Relaxed structures from a DFT study of these cases:
- an O vacancy with added 2 H near the interface of amorphous SiO2 on amorphous InGaZnO4 (model 2)
- an O vacancy near the interface of amorphous SiO2 on amorphous InGaZnO4 (model 2)

They can include metastable forms and reference structures, such as a clean host or a free molecule. Learned potentials proposed many of the starting structures, and made any amorphous part.

A periodic cell (Ga20H2In20O149Si35Zn20, charge +4), relaxed in r2SCAN:
246
Lattice="11 0 0 0 11 0 0 0 26.7144" pbc="T T T"
O 1.23 7.011 0.06
O 3.595 9.243 0.137
In 10.889 9.224 0.069
Zn 8.918 1.256 0.184
O 6.913 1.431 0.23
Zn 10.713 3.532 0.449
O 7.188 3.917 0.494
O 6.611 6.886 0.662
O 6.772 9.482 0.842
Zn 5.775 0.085 0.909
O 9.631 10.694 1.012
Zn 2.732 7.775 1.115
Ga 2.495 10.637 1.09
O 9.846 8.036 1.429
Zn 2.423 2.607 1.618
Zn 10.925 6.439 1.605
O 3.831 6.378 1.661
O 4.135 0.221 1.813
O 9.59 2.548 1.833
O 1.036 4.233 1.79
O 1.486 9.213 1.778
O 9.052 5.502 1.895
O 1.502 0.964 2.14
In 8.451 9.362 2.255
Zn 10.44 0.783 2.466
In 5.636 6.767 2.513
In 7.884 3.603 2.555
O 3.473 3.415 2.942
In 2.758 5.34 3.108
O 1.155 6.806 3.188
O 7.304 7.856 3.31
O 6.598 2.264 3.507
In 0.078 3.506 3.457
Ga 8.497 6.306 3.537
Ga 4.467 10.409 3.467
O 6.8 5.253 3.56
Ga 1.531 8.624 3.575
O 8.868 10.95 3.608
O 3.444 8.876 3.738
O 6.268 10.39 3.744
Zn 4.743 2.549 4.05
Zn 1.802 0.779 4.143
O 9.326 4.269 4.206
O 4.43 6.354 4.34
O 0.151 1.722 4.418
O 3.7 0.761 4.532
Ga 7.292 0.837 4.471
O 9.591 7.244 4.612
O 0.827 10.001 4.604
O 1.498 4.626 4.891
Zn 6.914 8.816 5.021
Zn 10.02 0.13 5.219
Ga 5.795 5.283 5.252
In 0.222 6.333 5.346
Ga 3.728 7.793 5.404
O 4.53 3.878 5.645
O 1.785 7.789 5.631
O 8.591 1.419 5.799
O 5.077 9.063 5.927
In 9.191 3.354 6.094
O 6.737 6.779 6.078
O 6.122 1.079 6.152
Ga 2.719 3.966 6.2
O 8.181 9.689 6.236
O 7.204 4.234 6.275
In 4.347 0.053 6.43
Ga 1.08 9.476 6.466
O 2.459 2.221 6.763
O 9.771 5.366 6.822
O 0.045 0.026 6.916
O 4.123 6.741 6.955
Zn 6.093 2.84 7.08
Ga 7.925 5.826 7.155
O 2.704 9.962 7.199
Zn 7.755 0.407 7.356
Zn 5.725 7.812 7.415
Ga 0.821 1.568 7.482
O 10.832 8.421 7.545
O 10.609 2.946 7.627
Ga 8.989 8.829 7.61
O 2.02 4.97 7.673
Zn 0.124 4.729 8.195
Ga 3.069 6.328 8.341
O 8.323 7.281 8.363
O 4.492 0.528 8.514
O 7.415 1.938 8.627
O 4.939 3.356 8.571
Zn 3.34 2.216 8.653
O 7.245 5.109 8.881
O 8.286 9.996 8.928
O 5.407 8.61 9.077
In 3.567 9.626 9.073
O 1.655 1.371 9.16
Ga 0.416 7.811 9.21
O 2.248 7.782 9.161
O 10.665 6.143 9.563
Ga 5.603 4.689 9.667
O 4.199 5.936 9.777
Ga 8.696 5.928 9.799
In 5.739 1.311 9.961
Ga 8.518 2.61 9.998
O 9.925 1.434 10.153
Zn 9.568 10.573 10.261
In 6.972 8.886 10.41
O 10.97 9.081 10.534
Ga 0.642 1.915 10.573
O 9.186 4.239 10.605
O 1.259 3.642 10.883
O 3.325 10.431 10.928
O 4.334 2.665 11.025
O 8.177 7.057 11.199
O 7.277 2.061 11.303
O 5.984 10.622 11.268
Zn 10.895 4.9 11.412
Ga 4.016 6.863 11.394
O 6.038 4.823 11.492
Ga 2.947 3.663 11.668
In 1.532 9.977 11.74
O 8.514 9.718 11.768
O 5.563 7.826 11.954
O 0.876 0.954 12.109
O 2.876 8.105 12.183
In 9.798 8.13 12.24
Zn 5.849 3.119 12.319
O 3.181 5.455 12.296
O 10.912 6.4 12.536
H 8.569 4.223 12.621
In 4.427 9.721 12.644
In 7.392 0.389 12.694
In 6.873 6.258 12.723
Zn 1.588 6.996 13.197
O 2.798 3.158 13.425
O 0.47 8.936 13.385
O 8.288 4.6 13.479
O 2.554 10.414 13.737
O 6.145 2.044 13.789
O 10.495 3.358 13.786
O 9.02 0.662 13.852
In 1.051 1.998 13.907
O 8.626 7.2 14.066
O 5.728 10.569 14.069
H 9.253 6.458 14.204
In 3.488 4.887 14.344
O 5.418 6.035 14.289
Si 1.288 9.811 14.529
Si 9.317 3.92 14.695
Si 5.611 0.993 14.9
O 0.261 0.004 14.974
O 2.24 6.432 15.049
Si 9.607 10.938 15.13
O 9.077 9.404 15.243
O 4.127 1.309 15.428
Si 8.312 8.047 15.524
O 4.162 8.085 15.482
O 6.709 8.052 15.512
O 8.377 2.958 15.559
Si 5.426 7.079 15.569
O 1.698 2.483 15.748
O 9.761 5.135 15.71
O 1.623 8.885 15.786
Si 2.672 7.687 16.039
O 6.664 1.021 16.136
Si 3.188 2.334 16.245
O 3.996 3.867 16.165
O 9.26 0.666 16.512
Si 8.051 1.735 16.582
O 5.295 6.092 16.839
O 8.841 7.249 16.777
Si 9.405 5.777 17.195
Si 4.768 4.67 17.431
O 2.758 7.452 17.605
O 3.162 1.962 17.785
O 5.975 3.763 17.913
O 8.28 4.921 17.937
O 8.04 2.278 18.089
O 10.611 6.061 18.206
O 0.715 0.804 18.41
Si 7.453 3.69 18.587
O 3.687 4.881 18.576
Si 1.967 1.784 18.857
Si 2.66 7.917 19.168
O 9.79 9.798 19.244
O 1.362 3.219 19.276
O 3.047 9.465 19.394
Si 10.827 0.035 19.551
Si 10.919 6.566 19.74
O 1.173 7.565 19.651
O 3.675 7.036 20.044
O 2.804 1.082 20.051
Si 3.854 5.443 20.105
O 7.436 3.738 20.183
O 9.952 1.139 20.375
O 9.743 7.448 20.433
O 0.937 10.386 20.548
Si 2.53 10.554 20.497
O 0.222 5.221 20.596
O 5.346 5.204 20.579
Si 9.286 8.996 20.612
Si 1.308 4.018 20.683
O 2.755 4.687 21.002
O 7.699 9.02 20.989
Si 6.538 4.452 21.332
Si 9.384 0.599 21.803
O 1.007 2.904 21.812
O 9.816 9.987 21.849
O 7.761 0.53 21.906
O 3.147 10.38 21.951
O 7.406 5.562 22.084
Si 7.225 10.004 22.22
O 5.887 3.35 22.303
O 5.634 9.871 22.302
O 10.01 1.555 22.948
Si 4.369 10.616 22.949
O 4.806 1.138 23.241
Si 0.434 2.298 23.174
O 9.614 4.987 23.336
Si 8.263 5.902 23.396
O 8.879 7.409 23.36
Si 5.269 2.632 23.579
O 7.795 9.706 23.728
O 1.344 1.23 24.019
O 3.913 3.357 24.17
O 0.462 3.511 24.25
O 0.904 6.066 24.332
O 3.865 9.982 24.348
Si 10.749 4.932 24.449
Si 8.858 8.668 24.37
O 7.44 5.601 24.731
O 6.385 2.723 24.773
O 10.265 9.245 24.853
O 3.101 7.441 24.973
O 5.556 8.347 25.398
Si 3.99 8.75 25.352
Si 2.002 6.361 25.475
Si 1.131 1.288 25.622
Si 3.42 3.514 25.685
O 8.162 8.102 25.782
O 2.733 4.952 25.919
O 10.152 4.971 25.993
O 10.698 1.841 26.156
O 2.317 2.362 26.247
O 1.437 10.837 26.28
Si 6.283 2.854 26.378
Si 6.713 8.247 26.49
In 8.211 5.705 26.602
O 4.685 3.154 26.685

A periodic cell (Ga20H2In20O149Si35Zn20, charge +4), relaxed in r2SCAN:
246
Lattice="11 0 0 0 11 0 0 0 26.7144" pbc="T T T"
Zn 8.775 1.345 0.095
O 4.565 3.203 0.056
O 1.183 6.998 0.135
O 3.608 9.013 0.124
O 6.773 1.473 0.322
In 10.694 9.135 0.308
Zn 10.778 3.439 0.513
O 7.067 3.989 0.638
O 6.556 9.544 0.723
O 6.611 6.921 0.767
Ga 2.568 10.369 0.849
O 9.391 10.692 0.912
Zn 5.653 0.199 1.203
Zn 2.749 7.652 1.238
O 3.799 0.491 1.516
Zn 2.798 2.173 1.578
O 9.432 2.519 1.644
Zn 0.068 6.078 1.563
O 3.873 6.206 1.651
O 1.33 9.268 1.722
O 1.009 4.324 1.839
O 9.118 5.615 1.836
O 9.628 8.213 2.038
Zn 10.257 0.804 2.293
In 8.062 9.68 2.275
O 1.11 1.373 2.498
In 5.61 6.752 2.6
In 8.089 3.765 2.679
O 3.375 3.21 3.054
In 2.82 5.209 3.075
Ga 8.731 6.934 3.122
O 1.113 6.804 3.183
O 3.466 8.758 3.158
O 6.25 10.715 3.217
O 7.178 8.027 3.395
In 0.529 3.185 3.544
O 6.863 5.311 3.529
Ga 1.592 8.63 3.525
O 8.927 0.079 3.631
O 6.744 2.422 3.596
Ga 4.611 10.055 3.773
Zn 4.869 2.458 3.937
O 9.721 3.98 4.112
Zn 1.84 0.72 4.229
O 3.777 0.61 4.398
O 4.443 6.27 4.44
Ga 7.363 0.932 4.466
O 0.894 9.984 4.596
O 1.807 4.584 4.901
O 9.371 6.87 4.868
O 0.455 1.849 5.205
Ga 6.01 5.201 5.192
In 0.392 6.225 5.18
Zn 10.097 0.086 5.266
Zn 6.919 8.537 5.331
O 4.986 9.108 5.401
O 1.893 7.795 5.505
O 4.852 3.755 5.626
Ga 3.793 7.637 5.585
O 8.664 1.354 5.85
In 9.55 3.205 6.037
O 6.206 0.966 6.081
Ga 3.034 3.787 6.117
O 7.62 4.295 6.238
O 6.713 6.718 6.151
O 8.342 9.52 6.199
Ga 8.527 5.997 6.392
In 4.24 0.358 6.466
Ga 1.213 9.458 6.466
O 2.764 1.999 6.625
O 10.303 5.221 6.664
Zn 6.426 2.868 7.019
O 0.113 10.902 6.988
O 2.874 9.876 7.145
Ga 0.942 1.54 7.241
O 3.948 6.793 7.217
Zn 7.822 0.256 7.303
O 0.053 8.373 7.578
Ga 9.199 8.725 7.609
O 10.664 2.813 7.802
O 2.481 4.357 7.794
Zn 5.778 6.998 7.929
O 8.706 6.962 8.068
Zn 0.35 4.54 8.247
O 4.57 0.616 8.531
O 7.574 1.852 8.515
O 5.275 3.249 8.547
Ga 2.822 6.072 8.472
Zn 3.353 2.491 8.714
O 5.593 8.706 8.804
O 8.43 9.892 8.844
O 1.736 1.404 9.003
O 6.544 5.588 9.042
O 1.023 6.114 9.099
In 3.783 9.758 9.07
Ga 0.75 7.907 9.239
Ga 8.229 5.934 9.582
O 2.591 8.078 9.623
Ga 8.678 2.634 9.771
In 5.826 1.57 9.871
O 3.941 5.86 9.934
Ga 5.276 4.542 9.951
O 9.203 4.422 10.12
O 9.955 1.411 10.185
Zn 9.643 10.552 10.201
In 6.939 9.102 10.278
Ga 0.708 1.891 10.399
O 10.944 9.001 10.517
O 4.021 3.131 10.609
O 1.008 3.662 10.889
O 8.013 7.2 10.948
O 3.3 10.543 10.962
O 5.99 10.856 11.133
O 7.45 2.283 11.211
Ga 3.586 7.223 11.159
Ga 2.713 3.951 11.558
O 5.984 4.849 11.727
O 5.248 8.111 11.704
O 8.472 9.799 11.682
In 1.478 9.966 11.696
Zn 10.509 4.554 11.777
O 0.864 0.948 11.979
In 9.585 8.103 12.24
O 2.882 5.706 12.331
O 10.703 6.356 12.36
O 2.709 8.281 12.428
In 6.513 6.663 12.476
In 7.4 0.497 12.556
Zn 6.965 3.534 12.677
In 4.33 9.938 12.651
Zn 1.371 6.97 12.915
O 2.816 3.232 13.256
O 0.297 8.96 13.326
O 6.188 2.113 13.64
O 10.588 3.397 13.629
O 8.164 7.225 13.74
In 1.182 1.899 13.765
O 8.341 4.601 13.85
H 8.422 5.589 13.828
O 2.341 10.578 13.815
O 8.863 0.604 13.919
O 5.695 10.671 14.013
In 3.61 4.873 14.18
O 5.295 6.16 14.246
Si 1.1 9.799 14.5
Si 5.627 1.128 14.795
Si 9.549 3.86 14.785
O 0.088 10.955 15.033
O 9.031 9.213 15.112
Si 9.447 10.787 15.142
O 4.115 1.442 15.264
Si 8.139 7.896 15.26
O 2.132 6.248 15.382
O 3.966 8.049 15.48
O 1.681 2.573 15.597
O 8.723 2.781 15.62
Si 5.306 7.136 15.578
O 6.563 8.125 15.571
H 1.378 5.746 15.748
O 1.439 8.787 15.708
O 10.178 4.922 15.874
O 6.59 1.222 16.087
Si 3.156 2.389 16.145
O 3.974 3.913 16.123
Si 2.54 7.73 16.162
O 8.706 6.934 16.395
O 9.019 0.366 16.582
Si 8.062 1.661 16.604
O 5.204 6.136 16.829
Si 9.475 5.723 17.147
Si 4.754 4.688 17.405
O 3.078 1.924 17.657
O 2.638 7.595 17.722
O 6.023 3.85 17.856
O 8.43 4.827 17.963
O 8.005 2.232 18.1
O 10.561 6.32 18.174
O 0.681 0.765 18.43
Si 7.475 3.674 18.582
O 3.676 4.853 18.563
Si 1.943 1.763 18.797
O 1.329 3.2 19.205
Si 2.632 7.944 19.322
O 9.836 9.754 19.336
Si 10.816 0.038 19.619
O 3.046 9.471 19.581
Si 10.868 6.598 19.771
O 1.17 7.543 19.838
O 2.841 1.119 19.977
Si 3.811 5.403 20.103
O 3.704 7.005 20.051
O 7.392 3.725 20.179
O 9.883 1.126 20.398
O 0.104 5.158 20.484
O 9.713 7.437 20.535
Si 1.226 3.99 20.619
O 5.26 5.089 20.642
Si 2.548 10.654 20.587
Si 9.282 8.992 20.706
O 0.952 10.511 20.663
O 2.641 4.707 20.954
O 7.697 9.021 21.087
Si 6.507 4.4 21.364
O 0.956 2.87 21.751
Si 9.359 0.606 21.852
O 9.819 10.001 21.923
O 7.744 0.521 22.003
O 3.192 10.595 22.034
O 7.354 5.553 22.084
Si 7.233 9.992 22.332
O 5.924 3.292 22.38
O 5.64 9.865 22.42
O 9.989 1.583 22.97
Si 4.4 10.648 23.073
Si 0.429 2.305 23.157
O 9.516 4.925 23.381
Si 8.194 5.882 23.416
O 8.845 7.377 23.425
O 4.894 1.121 23.486
Si 5.292 2.661 23.703
O 7.839 9.69 23.83
O 1.332 1.23 24.002
O 3.897 3.376 24.216
O 0.485 3.542 24.197
O 0.745 6.101 24.388
O 3.841 9.902 24.397
Si 10.668 4.891 24.482
Si 8.857 8.604 24.476
O 7.339 5.617 24.736
O 6.364 2.857 24.912
O 3.001 7.374 24.912
O 10.283 9.071 25.032
O 5.528 8.142 25.343
Si 3.981 8.599 25.304
Si 1.887 6.355 25.49
Si 1.081 1.273 25.607
Si 3.331 3.524 25.713
O 2.604 4.943 25.917
O 8.135 8.066 25.888
O 10.088 4.872 26.027
O 10.639 1.829 26.086
O 2.251 2.347 26.246
O 1.344 10.841 26.305
Si 6.188 2.915 26.522
Si 6.632 8.225 26.508
In 8.121 5.637 26.596

A periodic cell (Ga20H2In20O149Si35Zn20, charge +3, net moment 1 μB), relaxed in r2SCAN:
246
Lattice="11 0 0 0 11 0 0 0 26.7144" pbc="T T T"
O 4.561 3.208 0.044
Zn 8.766 1.34 0.093
O 1.182 7.002 0.133
O 3.594 9.017 0.119
O 6.76 1.468 0.305
In 10.688 9.134 0.313
Zn 10.768 3.436 0.52
O 7.059 3.987 0.629
O 6.55 9.548 0.717
O 6.606 6.921 0.761
Ga 2.559 10.373 0.857
O 9.387 10.692 0.91
Zn 5.649 0.205 1.22
Zn 2.748 7.656 1.249
O 3.791 0.51 1.489
Zn 2.779 2.179 1.583
O 9.41 2.513 1.624
Zn 0.071 6.076 1.576
O 3.873 6.204 1.642
O 1.318 9.273 1.722
O 1.001 4.317 1.831
O 9.118 5.607 1.83
O 9.616 8.205 2.023
Zn 10.245 0.813 2.303
In 8.058 9.678 2.276
O 1.101 1.375 2.495
In 5.605 6.758 2.602
In 8.082 3.757 2.681
O 3.37 3.218 3.047
In 2.829 5.219 3.087
Ga 8.725 6.925 3.119
O 3.463 8.771 3.121
O 1.118 6.804 3.178
O 6.242 10.713 3.206
O 7.178 8.027 3.39
O 6.862 5.313 3.519
Ga 1.597 8.629 3.531
O 8.918 0.081 3.626
O 6.73 2.413 3.58
In 0.541 3.192 3.558
Ga 4.609 10.048 3.777
Zn 4.854 2.452 3.946
O 9.71 3.957 4.099
Zn 1.826 0.716 4.237
O 3.769 0.605 4.39
O 4.439 6.271 4.432
Ga 7.354 0.934 4.469
O 0.883 9.98 4.595
O 1.803 4.588 4.903
O 9.373 6.861 4.859
O 0.444 1.843 5.202
Ga 6.012 5.194 5.189
In 0.397 6.238 5.2
Zn 10.072 0.058 5.281
Zn 6.926 8.536 5.336
O 4.99 9.095 5.388
O 1.909 7.8 5.488
O 4.844 3.754 5.614
Ga 3.803 7.629 5.602
O 8.655 1.35 5.851
In 9.545 3.199 6.034
O 6.198 0.964 6.073
Ga 3.031 3.789 6.126
O 6.709 6.716 6.143
O 7.61 4.292 6.221
O 8.363 9.525 6.177
Ga 8.523 5.995 6.39
In 4.232 0.369 6.469
Ga 1.216 9.458 6.468
O 2.754 1.996 6.611
O 10.293 5.213 6.66
Zn 6.424 2.872 7.029
O 0.112 10.896 6.991
O 2.883 9.866 7.133
Ga 0.935 1.539 7.242
O 3.953 6.764 7.216
Zn 7.811 0.26 7.313
O 0.061 8.355 7.559
Ga 9.206 8.729 7.6
O 10.655 2.807 7.795
O 2.468 4.35 7.799
Zn 5.782 6.989 7.938
O 8.7 6.969 8.054
Zn 0.33 4.533 8.26
O 4.567 0.62 8.53
O 7.558 1.861 8.518
O 5.256 3.26 8.534
Ga 2.816 6.065 8.481
Zn 3.348 2.494 8.718
O 5.6 8.713 8.781
O 8.43 9.902 8.828
O 1.734 1.406 8.998
O 6.558 5.579 9.042
O 1.013 6.103 9.106
In 3.785 9.754 9.067
Ga 0.746 7.899 9.237
Ga 8.245 5.939 9.579
O 2.596 8.06 9.607
Ga 8.677 2.634 9.77
In 5.808 1.58 9.887
O 3.945 5.849 9.932
Ga 5.285 4.54 9.952
O 9.22 4.421 10.108
O 9.954 1.407 10.172
Zn 9.649 10.545 10.194
In 6.938 9.108 10.271
Ga 0.706 1.883 10.401
O 10.94 8.991 10.514
O 4.037 3.111 10.618
O 1.016 3.654 10.888
O 8.021 7.205 10.944
O 3.291 10.545 10.954
O 5.986 10.858 11.14
O 7.46 2.284 11.22
Ga 3.586 7.219 11.156
Ga 2.723 3.939 11.556
O 5.976 4.848 11.737
O 5.244 8.114 11.69
O 8.477 9.807 11.678
In 1.473 9.964 11.696
Zn 10.518 4.561 11.758
O 0.854 0.946 11.984
In 9.591 8.101 12.232
O 2.886 5.698 12.323
O 10.698 6.345 12.389
O 2.703 8.279 12.427
In 6.519 6.673 12.468
In 7.414 0.497 12.555
In 4.344 9.946 12.633
Zn 6.975 3.541 12.677
Zn 1.375 6.961 12.911
O 2.828 3.221 13.257
O 0.292 8.969 13.336
O 10.594 3.383 13.645
O 6.203 2.124 13.656
In 1.196 1.895 13.768
H 8.436 5.587 13.836
O 8.175 7.232 13.752
O 2.336 10.592 13.824
O 8.346 4.6 13.876
O 8.846 0.588 13.957
O 5.703 10.675 14.018
In 3.642 4.869 14.158
O 5.312 6.174 14.255
Si 1.099 9.804 14.505
Si 5.64 1.129 14.798
Si 9.559 3.855 14.795
O 0.089 10.952 15.061
O 9.049 9.203 15.167
Si 9.452 10.778 15.171
O 4.128 1.44 15.273
Si 8.146 7.89 15.272
O 2.148 6.248 15.394
O 3.977 8.059 15.499
O 1.692 2.57 15.608
O 8.73 2.784 15.645
Si 5.316 7.145 15.584
O 6.574 8.133 15.595
O 1.447 8.791 15.713
H 1.392 5.744 15.752
O 10.192 4.913 15.89
O 6.594 1.22 16.101
Si 3.169 2.393 16.146
O 3.99 3.912 16.13
Si 2.544 7.73 16.161
O 8.695 6.914 16.408
O 9.026 0.366 16.611
Si 8.065 1.659 16.615
O 5.212 6.144 16.84
Si 9.483 5.716 17.153
Si 4.763 4.693 17.403
O 3.092 1.927 17.663
O 2.632 7.595 17.726
O 6.033 3.864 17.87
O 8.454 4.819 17.991
O 8 2.227 18.115
O 10.568 6.327 18.178
O 0.688 0.768 18.427
Si 7.482 3.673 18.591
O 3.682 4.855 18.563
Si 1.95 1.767 18.791
O 1.333 3.203 19.202
Si 2.633 7.947 19.319
O 9.839 9.755 19.332
Si 10.819 0.041 19.611
O 3.048 9.475 19.579
Si 10.873 6.602 19.772
O 1.173 7.55 19.849
O 2.84 1.123 19.98
Si 3.815 5.407 20.099
O 3.703 7.01 20.053
O 7.394 3.722 20.19
O 9.885 1.128 20.39
O 0.11 5.161 20.486
O 9.716 7.44 20.537
Si 1.231 3.991 20.615
O 5.264 5.099 20.642
Si 2.547 10.656 20.583
Si 9.286 8.996 20.703
O 0.952 10.512 20.658
O 2.647 4.708 20.952
O 7.699 9.025 21.081
Si 6.505 4.404 21.366
O 0.959 2.869 21.745
Si 9.36 0.611 21.844
O 9.82 10.007 21.918
O 7.744 0.526 21.993
O 3.191 10.592 22.031
O 7.35 5.558 22.089
Si 7.234 9.997 22.326
O 5.913 3.296 22.375
O 5.641 9.87 22.411
O 9.987 1.591 22.96
Si 4.399 10.648 23.07
Si 0.429 2.308 23.152
O 9.517 4.933 23.373
Si 8.193 5.887 23.418
O 8.839 7.385 23.421
O 4.891 1.123 23.476
Si 5.283 2.664 23.7
O 7.84 9.698 23.822
O 1.328 1.232 23.996
O 3.887 3.374 24.209
O 0.487 3.55 24.184
O 0.74 6.106 24.388
O 3.843 9.902 24.391
Si 10.665 4.894 24.48
Si 8.853 8.609 24.476
O 7.342 5.619 24.739
O 6.358 2.861 24.903
O 2.994 7.379 24.902
O 10.279 9.073 25.031
O 5.521 8.142 25.341
Si 3.974 8.601 25.305
Si 1.882 6.362 25.491
Si 1.076 1.274 25.604
Si 3.324 3.526 25.709
O 2.603 4.949 25.905
O 8.126 8.073 25.881
O 10.082 4.865 26.019
O 10.633 1.832 26.072
O 2.243 2.353 26.236
O 1.343 10.843 26.298
Si 6.182 2.914 26.516
Si 6.625 8.227 26.508
In 8.119 5.636 26.604

A periodic cell (Ga20H2In20O149Si35Zn20, charge +2), relaxed in r2SCAN:
246
Lattice="11 0 0 0 11 0 0 0 26.7144" pbc="T T T"
In 10.982 9.025 0.009
O 3.466 9.075 0.05
In 8.397 5.857 0.099
Zn 9.014 1.158 0.209
O 6.983 1.491 0.162
Zn 10.71 3.527 0.588
O 7.214 3.995 0.553
O 6.633 6.94 0.713
Zn 5.86 0.199 0.907
O 6.742 9.501 0.899
O 9.724 10.528 0.966
Ga 2.529 10.502 1.06
Zn 2.674 7.559 1.176
O 9.709 7.77 1.222
Zn 2.356 2.534 1.689
O 3.927 6.238 1.714
O 4.216 0.02 1.767
O 9.559 2.403 1.814
O 1.463 9.144 1.803
O 1.022 4.061 2
O 1.611 0.829 2.131
O 9.07 5.328 2.082
In 8.468 9.198 2.196
Zn 10.706 6.564 2.317
Zn 10.561 0.687 2.406
In 7.876 3.436 2.542
In 5.702 6.659 2.583
O 3.479 3.273 3.02
O 1.463 6.806 2.978
In 2.806 5.21 3.172
O 6.605 1.984 3.35
O 7.453 7.635 3.429
Ga 4.562 10.236 3.426
O 8.953 10.749 3.522
O 6.738 5.061 3.641
Ga 1.68 8.562 3.613
In 0.02 3.535 3.732
O 3.577 8.71 3.723
Ga 8.482 5.983 3.801
O 6.348 10.158 3.801
Zn 4.82 2.355 4.007
Zn 1.922 0.779 4.181
Ga 7.394 0.624 4.339
O 0.172 1.584 4.265
O 9.124 4.043 4.364
O 10.042 6.766 4.385
O 3.844 0.589 4.47
O 4.423 6.204 4.468
O 0.96 9.963 4.623
Zn 10.097 0.057 5.132
O 1.53 4.581 5.074
Zn 6.888 8.66 5.112
Ga 5.744 5.107 5.321
Ga 3.746 7.653 5.502
O 8.591 1.271 5.622
O 4.59 3.585 5.628
O 1.844 7.734 5.581
In 0.29 6.298 5.987
O 5.015 8.96 6.033
Ga 2.765 3.536 6.097
O 6.69 6.754 6.115
O 8.282 9.537 6.163
O 6.115 0.949 6.288
In 8.958 3.188 6.329
O 2.4 1.716 6.363
O 7.041 4.233 6.439
In 4.258 0.037 6.491
Ga 1.136 9.458 6.454
O 10.975 10.915 6.93
O 9.586 5.297 6.961
Zn 6.078 2.684 7.227
O 4.01 6.61 7.162
Zn 7.792 0.343 7.257
O 10.824 2.971 7.277
Ga 7.818 5.841 7.258
O 2.693 9.841 7.346
Ga 0.838 1.461 7.393
O 10.938 8.29 7.441
Zn 5.62 7.7 7.516
Ga 9.141 8.862 7.591
O 2.765 3.993 7.882
O 8.011 2.228 8.135
O 1.07 6.064 8.229
Zn 10.828 4.517 8.416
Ga 2.94 5.78 8.368
O 8.472 7.349 8.414
O 4.413 0.555 8.62
Zn 3.281 2.316 8.817
O 8.443 10.134 8.818
O 5.316 3.042 8.999
O 7.02 5.477 8.959
O 1.495 1.536 9.119
Ga 0.761 7.805 9.143
O 5.559 8.688 9.093
In 3.675 9.615 9.187
O 2.647 7.705 9.654
Ga 8.573 2.703 9.804
Ga 5.661 4.644 9.81
O 9.437 4.413 9.889
Ga 8.609 6.107 9.861
O 3.883 5.383 10.034
O 0.463 9.484 9.999
Zn 9.909 10.663 10.006
In 7.176 9.025 10.307
In 5.379 1.281 10.361
O 9.929 1.579 10.401
O 10.54 6.938 10.398
Ga 0.692 2.111 10.657
H 0.018 6.179 10.773
O 3.565 2.317 10.918
O 7.273 2.179 11.077
O 3.554 10.465 11.11
O 8.023 7.19 11.242
O 1.235 3.785 11.339
Ga 3.573 7.084 11.268
Ga 3.172 4.102 11.409
O 6.199 10.606 11.404
O 6.104 4.84 11.557
O 8.849 9.802 11.57
In 1.576 10.018 11.669
O 5.249 7.768 11.863
O 1.124 1.042 12.071
In 7.818 0.546 12.406
O 2.839 5.715 12.37
In 9.721 8.057 12.422
O 2.637 8.268 12.447
Zn 0.204 4.767 12.719
Zn 6.317 3.397 12.797
In 6.723 6.43 12.79
In 4.491 9.548 12.783
O 4.167 3.511 13.021
In 2.786 1.753 13.095
Zn 1.333 6.963 13.291
O 0.325 9.252 13.309
O 6.34 1.67 13.61
H 9.949 2.533 13.669
O 7.681 4.723 13.725
O 9.213 0.935 13.829
O 10.02 3.522 13.766
O 2.518 10.673 13.826
O 8.304 7.507 13.911
In 3.554 5.064 14.28
O 5.506 10.371 14.337
O 5.311 6.306 14.413
Si 1.192 10.006 14.522
O 2.162 3.107 14.67
Si 8.798 4.164 14.74
Si 5.651 0.877 14.861
O 2.212 6.469 15.113
O 0.229 0.078 15.223
Si 9.612 0.106 15.157
O 4.158 1.547 15.151
O 8.912 9.636 15.153
Si 8.225 8.201 15.394
O 8.069 3.034 15.598
O 1.545 8.921 15.649
Si 5.363 7.259 15.748
O 4.074 8.228 15.701
O 9.608 5.138 15.758
O 6.656 8.192 15.786
Si 3.149 2.629 15.858
Si 2.56 7.756 16.074
O 6.505 1.069 16.231
O 4.035 4.013 16.186
O 9.123 0.815 16.514
O 8.936 7.425 16.61
Si 7.888 1.825 16.651
O 5.228 6.227 16.994
O 2.438 2.075 17.142
Si 9.314 5.947 17.156
Si 4.724 4.779 17.493
O 2.498 7.516 17.651
O 5.917 3.868 18
O 8.157 5.144 17.955
O 7.978 2.434 18.137
O 10.521 6.154 18.201
O 0.443 0.826 18.315
Si 1.721 1.813 18.559
Si 7.413 3.868 18.626
O 3.604 4.859 18.62
O 1.239 3.21 19.201
Si 2.527 7.916 19.228
O 9.787 9.757 19.283
O 2.83 1.084 19.489
O 2.966 9.445 19.468
Si 10.717 0.075 19.561
Si 10.812 6.55 19.765
O 1.071 7.554 19.803
O 3.58 7.018 20.044
O 7.415 3.928 20.227
Si 3.746 5.425 20.15
O 9.798 1.143 20.373
Si 2.539 10.737 20.355
O 9.63 7.414 20.471
O 0.944 10.647 20.546
Si 1.187 3.961 20.64
O 0.084 5.153 20.554
Si 9.231 8.978 20.64
O 5.211 5.194 20.71
O 2.61 4.661 20.99
O 7.642 9.04 20.989
Si 6.445 4.455 21.421
O 0.935 2.808 21.746
Si 9.317 0.587 21.825
O 9.79 9.984 21.846
O 3.233 10.865 21.788
O 7.697 0.534 21.918
Si 7.153 10.012 22.223
O 5.83 3.214 22.252
O 7.219 5.51 22.331
O 5.56 9.883 22.262
Si 4.333 10.673 22.943
O 9.982 1.509 22.966
Si 0.414 2.25 23.166
O 9.545 4.992 23.409
O 8.77 7.418 23.377
O 4.91 1.073 23.512
Si 5.299 2.627 23.642
Si 8.199 5.902 23.552
O 7.754 9.733 23.71
O 1.348 1.217 24.02
O 3.93 3.357 24.185
O 0.43 3.486 24.192
O 3.708 9.845 24.179
O 0.893 6.006 24.266
Si 8.809 8.691 24.375
Si 10.726 4.894 24.481
O 6.455 2.885 24.764
O 3.201 7.305 24.782
O 10.248 9.209 24.816
O 7.516 5.677 24.969
Si 3.934 8.676 25.268
Si 2.021 6.358 25.37
O 5.535 8.425 25.392
Si 1.171 1.267 25.641
Si 3.437 3.519 25.711
O 8.107 8.223 25.794
O 2.705 4.944 25.916
O 10.203 4.914 26.041
O 10.759 1.845 26.19
O 2.362 2.345 26.252
O 1.477 10.803 26.253
Si 6.354 2.953 26.38
Si 6.665 8.286 26.514
O 1.283 7.149 26.579
O 4.736 3.187 26.678
